Relaxed structures from a DFT study of B on Si's site at the perfect screw dislocation in Si (Fd-3m)

They can include metastable forms and reference structures, such as a clean host or a free molecule. Learned potentials proposed many of the starting structures, and made any amorphous part.

The defect in the dipole's cell (BSi575, charge +1), relaxed in r2SCAN:
576
Lattice="20.3435 -18.8596 1.9249 19.8426 18.8596 -1.9245 0 0 15.3992" pbc="T T T"
Si 28.894 9.809 -0.958
Si 13.272 8.989 -0.707
Si 26.658 9.066 -0.738
Si 13.271 6.627 -0.632
Si 15.497 9.776 -0.558
Si 24.411 13.006 -0.58
Si 17.761 5.878 -0.465
Si 24.443 5.921 -0.537
Si 19.981 6.68 -0.454
Si 19.971 9.039 -0.499
Si 22.194 9.841 -0.541
Si 15.496 12.134 -0.53
Si 22.187 12.202 -0.49
Si 17.714 12.932 -0.452
Si 17.79 3.521 -0.321
Si 17.675 15.289 -0.333
Si 19.893 16.1 -0.304
Si 13.568 -0.452 0.048
Si 15.733 0.364 -0.027
Si 39.052 0.378 0.003
Si 19.846 18.453 -0.049
Si 5.593 0.44 0.078
Si 28.808 0.494 0.278
Si 24.681 -3.504 0.388
Si 13.504 -2.813 0.362
Si 5.485 2.785 0.358
Si 34.522 3.457 0.386
Si 26.911 -2.701 0.525
Si 32.308 2.628 0.51
Si 11.317 -3.703 0.644
Si 7.715 3.512 0.609
Si 11.307 -6.024 0.719
Si 7.709 5.887 0.704
Si 29.154 -6.662 0.831
Si 30.02 6.661 0.844
Si 30.024 9.021 0.919
Si 9.055 -6.691 1.041
Si 9.925 9.02 0.968
Si 9.923 6.656 1.05
Si 31.371 -5.896 1.175
Si 31.349 -3.524 1.204
Si 27.763 3.667 1.236
Si 27.769 5.989 1.165
Si 12.159 9.767 1.191
Si 25.548 9.844 1.235
Si 12.2 2.68 1.348
Si 14.403 5.854 1.339
Si 25.544 12.21 1.296
Si 6.761 -2.666 1.375
Si 16.627 6.646 1.436
Si 23.327 6.702 1.4
Si 16.62 9.004 1.382
Si 23.318 9.062 1.367
Si 18.842 9.805 1.425
Si 14.378 12.91 1.389
Si 4.541 -3.489 1.496
Si 33.578 -2.819 1.511
Si 25.575 2.786 1.525
Si 14.419 3.492 1.49
Si 21.105 5.902 1.477
Si 18.834 12.163 1.468
Si 21.052 12.965 1.457
Si 10.283 -0.55 1.603
Si 18.918 2.736 1.636
Si 21.131 3.543 1.614
Si 21.018 15.321 1.595
Si 33.47 -0.472 1.8
Si 25.512 0.427 1.84
Si 23.347 -0.384 1.915
Si 35.692 0.348 1.904
Si 2.192 0.413 1.902
Si 12.401 0.355 1.883
Si 18.991 0.383 1.905
Si 16.783 -0.428 1.955
Si 6.674 -0.34 2.025
Si 19.154 -16.128 2.18
Si 21.365 -15.31 2.2
Si 21.297 -3.538 2.206
Si 16.836 -2.784 2.19
Si 21.349 -12.953 2.334
Si 19.095 -6.699 2.341
Si 14.622 -3.589 2.292
Si 23.512 -2.727 2.25
Si 35.655 2.693 2.264
Si 4.359 3.574 2.284
Si 16.882 -12.227 2.374
Si 23.566 -12.147 2.409
Si 16.879 -9.865 2.426
Si 23.57 -9.788 2.442
Si 19.1 -9.059 2.384
Si 14.634 -5.946 2.423
Si 21.314 -5.894 2.352
Si 14.66 -13.036 2.465
Si 25.801 -6.625 2.514
Si 10.152 -2.775 2.511
Si 12.417 -9.096 2.623
Si 25.789 -8.981 2.58
Si 12.418 -6.746 2.631
Si 28.056 -3.494 2.581
Si 31.159 3.47 2.551
Si 28.037 -5.861 2.703
Si 8.811 2.869 2.655
Si 31.156 5.836 2.695
Si 28.816 0.547 2.8
Si 8.707 0.562 2.931
Si 28.896 9.823 2.898
Si 7.934 -5.871 3.033
Si 11.056 5.852 3.042
Si 32.505 -6.743 3.103
Si 28.913 2.852 3.08
Si 26.665 9.065 3.139
Si 7.942 -3.501 3.152
Si 30.268 -2.779 3.19
Si 11.058 3.485 3.184
Si 13.279 6.638 3.23
Si 26.669 6.706 3.151
Si 13.274 9 3.164
Si 24.444 5.926 3.323
Si 19.967 9.034 3.349
Si 15.501 9.78 3.296
Si 22.19 9.835 3.307
Si 15.494 12.137 3.326
Si 24.406 12.995 3.26
Si 34.706 -3.593 3.436
Si 17.754 5.87 3.383
Si 19.975 6.674 3.392
Si 22.184 12.195 3.357
Si 17.713 12.938 3.401
Si 36.917 -2.791 3.543
Si 3.387 -2.721 3.475
Si 15.56 2.705 3.473
Si 17.778 3.511 3.524
Si 24.464 3.569 3.451
Si 17.689 15.296 3.535
Si 22.252 2.764 3.559
Si 19.899 16.105 3.557
Si 26.782 -0.346 3.711
Si 3.239 -0.379 3.818
Si 36.873 -0.436 3.78
Si 15.604 0.359 3.831
Si 22.3 0.412 3.831
Si 39.078 0.38 3.83
Si 19.83 18.456 3.828
Si 13.379 -0.457 3.93
Si 20.109 -0.402 3.857
Si 32.503 0.347 3.85
Si 5.404 0.436 3.896
Si 22.493 -16.095 4.1
Si 18.028 -15.352 4.137
Si 17.963 -3.567 4.127
Si 20.178 -2.756 4.106
Si 30.388 -0.564 4.13
Si 24.654 -3.485 4.242
Si 13.489 -2.804 4.21
Si 5.471 2.795 4.21
Si 34.52 3.479 4.249
Si 18.009 -12.992 4.279
Si 24.688 -12.931 4.336
Si 20.228 -12.182 4.269
Si 20.226 -9.822 4.311
Si 15.76 -6.728 4.335
Si 22.448 -6.655 4.3
Si 17.978 -5.925 4.261
Si 13.542 -12.25 4.435
Si 15.761 -9.088 4.367
Si 22.448 -9.016 4.354
Si 24.671 -5.848 4.398
Si 26.873 -2.669 4.367
Si 32.3 2.67 4.389
Si 26.91 -12.146 4.509
Si 13.542 -9.895 4.503
Si 26.913 -9.791 4.521
Si 11.257 -3.529 4.458
Si 7.655 3.686 4.495
Si 11.267 -5.905 4.555
Si 7.669 6.006 4.57
Si 29.152 -6.682 4.694
Si 30.024 6.644 4.686
Si 29.142 -9.04 4.768
Si 9.929 9.03 4.824
Si 30.022 9.009 4.763
Si 9.05 -6.672 4.899
Si 9.92 6.671 4.897
Si 31.403 -6.018 5.02
Si 27.809 5.875 5.031
Si 31.41 -3.699 5.091
Si 27.821 3.5 5.127
Si 12.157 9.782 5.07
Si 25.533 9.865 5.083
Si 25.53 12.221 5.149
Si 6.767 -2.698 5.196
Si 12.211 2.65 5.228
Si 14.402 5.842 5.197
Si 16.621 9.001 5.234
Si 23.313 9.063 5.218
Si 14.38 12.912 5.249
Si 4.543 -3.506 5.334
Si 14.428 3.475 5.35
Si 21.098 5.905 5.326
Si 16.627 6.64 5.288
Si 23.318 6.704 5.251
Si 18.844 9.804 5.276
Si 18.837 12.164 5.318
Si 21.058 12.969 5.306
Si 33.597 -2.818 5.37
Si 25.589 2.778 5.378
Si 8.686 0.532 5.453
Si 18.909 2.737 5.481
Si 21.121 3.548 5.46
Si 21.028 15.327 5.45
Si 33.664 -0.459 5.688
Si 6.568 -0.373 5.731
Si 18.971 0.383 5.73
Si 25.704 0.433 5.662
Si 16.78 -0.432 5.757
Si 23.477 -0.376 5.758
Si 2.193 0.413 5.802
Si 35.828 0.355 5.764
Si 12.297 0.324 5.878
Si 19.166 -16.128 6.025
Si 21.376 -15.316 6.046
Si 16.829 -2.785 6.027
Si 14.617 -3.594 6.135
Si 21.308 -3.527 6.067
Si 23.529 -2.717 6.124
Si 35.677 2.696 6.107
Si 4.357 3.575 6.14
Si 21.356 -12.958 6.183
Si 16.885 -12.216 6.227
Si 19.104 -9.051 6.237
Si 19.101 -6.692 6.195
Si 21.322 -5.885 6.205
Si 14.664 -13.022 6.326
Si 23.574 -12.154 6.26
Si 16.883 -9.856 6.279
Si 23.571 -9.796 6.291
Si 14.633 -5.951 6.263
Si 12.41 -9.095 6.446
Si 25.796 -9.011 6.426
Si 12.409 -6.736 6.433
Si 25.796 -6.648 6.36
Si 28.024 -3.499 6.415
Si 8.819 2.757 6.363
Si 31.13 3.473 6.432
Si 10.161 -2.885 6.503
Si 28.021 -5.865 6.554
Si 31.14 5.843 6.554
Si 30.366 -0.59 6.654
Si 28.894 9.809 6.742
Si 10.263 -0.578 6.781
Si 7.917 -5.867 6.891
Si 11.04 5.85 6.887
Si 32.5 -6.725 7.008
Si 7.912 -3.5 7.03
Si 30.268 -2.893 6.961
Si 11.026 3.481 7.006
Si 26.66 6.716 6.957
Si 13.271 8.99 7.024
Si 26.658 9.067 6.963
Si 28.923 2.747 7.075
Si 13.271 6.628 7.081
Si 15.498 9.774 7.146
Si 24.411 13.005 7.12
Si 17.761 5.877 7.236
Si 24.442 5.922 7.164
Si 19.981 6.68 7.246
Si 19.971 9.039 7.201
Si 22.194 9.841 7.159
Si 15.495 12.131 7.179
Si 22.186 12.202 7.21
Si 34.703 -3.593 7.3
Si 3.405 -2.722 7.322
Si 15.579 2.708 7.332
Si 24.458 3.565 7.296
Si 17.713 12.932 7.252
Si 36.912 -2.788 7.407
Si 22.244 2.764 7.399
Si 17.79 3.521 7.379
Si 17.675 15.288 7.396
Si 19.893 16.101 7.409
Si 32.398 0.312 7.562
Si 22.296 0.41 7.634
Si 13.568 -0.452 7.748
Si 3.368 -0.377 7.678
Si 20.088 -0.402 7.683
Si 26.682 -0.385 7.709
Si 36.871 -0.437 7.682
Si 15.733 0.364 7.672
Si 39.059 0.382 7.705
Si 19.846 18.455 7.656
Si 5.592 0.441 7.778
Si 22.489 -16.092 7.962
Si 18.042 -15.343 7.983
Si 17.949 -3.562 7.973
Si 20.162 -2.754 7.952
Si 28.797 0.524 7.984
Si 18.017 -12.987 8.127
Si 20.235 -12.179 8.115
Si 17.97 -5.922 8.11
Si 24.683 -3.497 8.108
Si 13.504 -2.813 8.06
Si 5.485 2.787 8.058
Si 34.527 3.462 8.088
Si 24.691 -12.928 8.196
Si 20.23 -9.821 8.16
Si 15.755 -9.085 8.218
Si 22.451 -9.016 8.203
Si 15.75 -6.725 8.186
Si 22.45 -6.658 8.151
Si 24.673 -5.857 8.249
Si 32.31 2.637 8.21
Si 13.529 -12.236 8.289
Si 11.317 -3.704 8.342
Si 26.917 -2.702 8.278
Si 7.716 3.515 8.309
Si 26.905 -12.125 8.407
Si 13.527 -9.871 8.351
Si 26.913 -9.774 8.399
Si 11.307 -6.024 8.418
Si 7.711 5.89 8.405
Si 29.153 -6.663 8.549
Si 30.02 6.662 8.545
Si 29.147 -9.026 8.623
Si 30.024 9.022 8.62
Si 9.055 -6.691 8.741
Si 9.927 9.026 8.675
Si 9.924 6.661 8.753
Si 31.37 -5.898 8.896
Si 27.763 3.67 8.947
Si 27.769 5.992 8.87
Si 12.148 9.804 8.912
Si 25.548 9.843 8.936
Si 31.344 -3.53 9.042
Si 12.201 2.679 9.049
Si 14.405 5.85 9.044
Si 25.544 12.21 8.996
Si 6.76 -2.666 9.075
Si 16.628 6.646 9.137
Si 23.327 6.702 9.1
Si 16.621 9.004 9.086
Si 23.319 9.062 9.067
Si 18.843 9.804 9.126
Si 14.366 12.915 9.087
Si 4.541 -3.489 9.196
Si 33.58 -2.817 9.23
Si 25.575 2.785 9.226
Si 14.421 3.489 9.193
Si 21.106 5.902 9.177
Si 18.833 12.162 9.171
Si 21.052 12.965 9.158
Si 10.283 -0.55 9.303
Si 18.918 2.736 9.336
Si 21.131 3.543 9.314
Si 21.022 15.321 9.301
Si 33.471 -0.47 9.514
Si 25.514 0.425 9.542
Si 23.347 -0.384 9.616
Si 2.193 0.416 9.604
Si 12.402 0.354 9.583
Si 18.991 0.383 9.604
Si 35.693 0.35 9.608
Si 16.783 -0.429 9.654
Si 6.673 -0.34 9.725
Si 19.159 -16.124 9.881
Si 21.369 -15.307 9.901
Si 21.29 -3.538 9.908
Si 16.835 -2.785 9.888
Si 21.352 -12.95 10.035
Si 19.094 -6.699 10.04
Si 14.621 -3.589 9.991
Si 23.501 -2.726 9.958
Si 35.657 2.695 9.965
Si 4.362 3.58 9.984
Si 16.883 -12.224 10.074
Si 23.569 -12.144 10.11
Si 16.879 -9.864 10.127
Si 23.574 -9.785 10.143
Si 19.1 -9.058 10.084
Si 14.633 -5.947 10.123
Si 21.313 -5.894 10.052
Si 14.661 -13.032 10.166
Si 25.807 -6.62 10.215
Si 10.153 -2.775 10.211
Si 12.417 -9.096 10.323
Si 25.793 -8.974 10.283
Si 12.418 -6.746 10.33
Si 28.144 -3.495 10.335
Si 31.16 3.467 10.254
Si 28.042 -5.854 10.423
Si 8.811 2.869 10.355
Si 31.155 5.834 10.395
Si 28.828 0.525 10.506
Si 8.707 0.563 10.63
Si 28.896 9.823 10.599
Si 7.934 -5.871 10.732
Si 11.057 5.853 10.742
Si 28.917 2.836 10.782
Si 26.665 9.066 10.841
Si 32.475 -6.694 10.861
Si 7.944 -3.501 10.851
Si 11.058 3.486 10.884
Si 13.278 6.642 10.93
Si 26.669 6.706 10.854
Si 13.27 9.006 10.864
Si 24.444 5.926 11.023
Si 19.969 9.033 11.048
Si 15.498 9.785 10.995
Si 22.191 9.834 11.006
Si 15.485 12.143 11.026
Si 24.407 12.996 10.959
Si 30.396 -2.883 11.138
Si 17.755 5.87 11.083
Si 19.976 6.674 11.092
Si 22.185 12.194 11.057
Si 17.707 12.938 11.101
Si 34.656 -3.593 11.179
Si 3.389 -2.72 11.177
Si 15.562 2.701 11.173
Si 17.779 3.511 11.224
Si 24.464 3.57 11.151
Si 17.681 15.297 11.236
Si 36.88 -2.794 11.262
Si 22.252 2.765 11.259
Si 19.894 16.104 11.257
Si 26.786 -0.357 11.409
Si 3.24 -0.379 11.519
Si 36.863 -0.441 11.487
Si 15.605 0.356 11.531
Si 22.299 0.413 11.53
Si 39.07 0.377 11.533
Si 19.828 18.455 11.527
Si 13.379 -0.458 11.63
Si 20.108 -0.402 11.557
Si 32.498 0.342 11.564
Si 5.404 0.437 11.596
Si 22.495 -16.092 11.801
Si 18.029 -15.351 11.837
Si 17.959 -3.568 11.827
Si 20.172 -2.756 11.806
Si 30.395 -0.588 11.844
Si 24.657 -3.487 11.937
Si 13.489 -2.804 11.91
Si 5.472 2.797 11.909
Si 34.519 3.478 11.949
Si 18.009 -12.992 11.979
Si 24.695 -12.922 12.037
Si 20.229 -12.182 11.969
Si 20.226 -9.822 12.011
Si 15.759 -6.728 12.035
Si 22.447 -6.656 12
Si 17.977 -5.925 11.96
Si 13.542 -12.251 12.136
Si 15.76 -9.088 12.068
Si 22.448 -9.016 12.053
Si 24.669 -5.849 12.097
Si 26.881 -2.681 12.067
Si 32.304 2.665 12.089
Si 26.918 -12.13 12.209
Si 13.542 -9.895 12.203
Si 26.932 -9.77 12.222
Si 11.257 -3.529 12.158
Si 7.656 3.69 12.194
Si 11.267 -5.905 12.255
Si 7.671 6.01 12.268
Si 29.208 -6.632 12.397
Si 30.025 6.642 12.386
Si 29.162 -8.999 12.47
Si 9.933 9.037 12.517
Si 30.022 9.007 12.463
Si 9.051 -6.672 12.599
Si 9.921 6.678 12.595
Si 31.403 -5.735 12.726
Si 27.81 5.869 12.731
Si 12.149 9.82 12.75
B 31.419 -3.699 12.806
Si 27.826 3.49 12.827
Si 25.533 9.867 12.783
Si 25.53 12.222 12.849
Si 6.77 -2.698 12.895
Si 12.211 2.65 12.926
Si 14.404 5.837 12.89
Si 16.622 9.002 12.931
Si 23.313 9.063 12.917
Si 14.367 12.92 12.949
Si 4.548 -3.505 13.033
Si 33.35 -2.923 13.046
Si 14.429 3.472 13.047
Si 21.098 5.905 13.026
Si 16.628 6.641 12.986
Si 23.318 6.704 12.951
Si 18.845 9.803 12.974
Si 18.837 12.163 13.014
Si 21.059 12.968 13.004
Si 25.59 2.777 13.076
Si 21.033 15.327 13.144
Si 8.687 0.533 13.152
Si 18.909 2.737 13.181
Si 21.121 3.548 13.16
Si 33.626 -0.544 13.386
Si 6.569 -0.373 13.429
Si 18.971 0.383 13.43
Si 25.704 0.431 13.355
Si 16.78 -0.433 13.457
Si 23.477 -0.377 13.456
Si 35.786 0.316 13.463
Si 2.192 0.412 13.502
Si 12.298 0.324 13.577
Si 19.162 -16.131 13.727
Si 21.373 -15.318 13.747
Si 16.828 -2.786 13.728
Si 14.616 -3.594 13.835
Si 21.304 -3.528 13.763
Si 23.524 -2.72 13.814
Si 35.66 2.668 13.805
Si 4.356 3.574 13.84
Si 21.355 -12.96 13.883
Si 16.884 -12.218 13.927
Si 19.103 -9.052 13.937
Si 19.1 -6.693 13.894
Si 21.32 -5.886 13.904
Si 14.665 -13.023 14.027
Si 23.574 -12.154 13.959
Si 16.882 -9.857 13.979
Si 23.572 -9.797 13.99
Si 14.633 -5.952 13.963
Si 12.41 -9.096 14.146
Si 25.797 -9.01 14.124
Si 12.409 -6.736 14.133
Si 25.798 -6.649 14.057
Si 28.071 -3.494 14.087
Si 8.819 2.757 14.061
Si 31.132 3.468 14.129
Si 28.018 -5.859 14.239
Si 10.162 -2.885 14.203
Si 30.375 -0.633 14.345
Si 31.139 5.838 14.253
Si 30.394 -2.977 14.42
Si 10.263 -0.578 14.48
Si 7.918 -5.866 14.591
Si 11.04 5.851 14.582
Si 32.479 -6.675 14.654
Si 7.913 -3.5 14.73
Si 11.026 3.482 14.704
Si 26.66 6.715 14.654
Si 28.93 2.726 14.772
Si 34.645 -3.584 14.943
Si 3.409 -2.723 15.018
Si 15.579 2.708 15.031
Si 24.458 3.564 14.994
Si 36.873 -2.793 15.087
Si 22.244 2.764 15.098
Si 32.39 0.302 15.25
Si 22.297 0.409 15.332
Si 3.369 -0.378 15.376
Si 20.088 -0.402 15.383
Si 26.678 -0.379 15.404
Si 36.864 -0.444 15.375
Si 22.488 -16.093 15.661
Si 18.027 -15.359 15.682
Si 17.95 -3.562 15.674
Si 20.163 -2.755 15.651
Si 18.01 -12.999 15.826
Si 20.229 -12.187 15.814
Si 22.447 -6.661 15.849
Si 17.97 -5.922 15.81
Si 24.691 -12.929 15.896
Si 20.227 -9.827 15.859
Si 15.754 -9.086 15.918
Si 22.448 -9.02 15.9
Si 15.75 -6.725 15.886
Si 24.67 -5.862 15.943
Si 13.528 -12.239 15.989
Si 26.905 -12.126 16.106
Si 13.527 -9.872 16.051
Si 26.913 -9.775 16.096
Si 29.147 -9.026 16.317
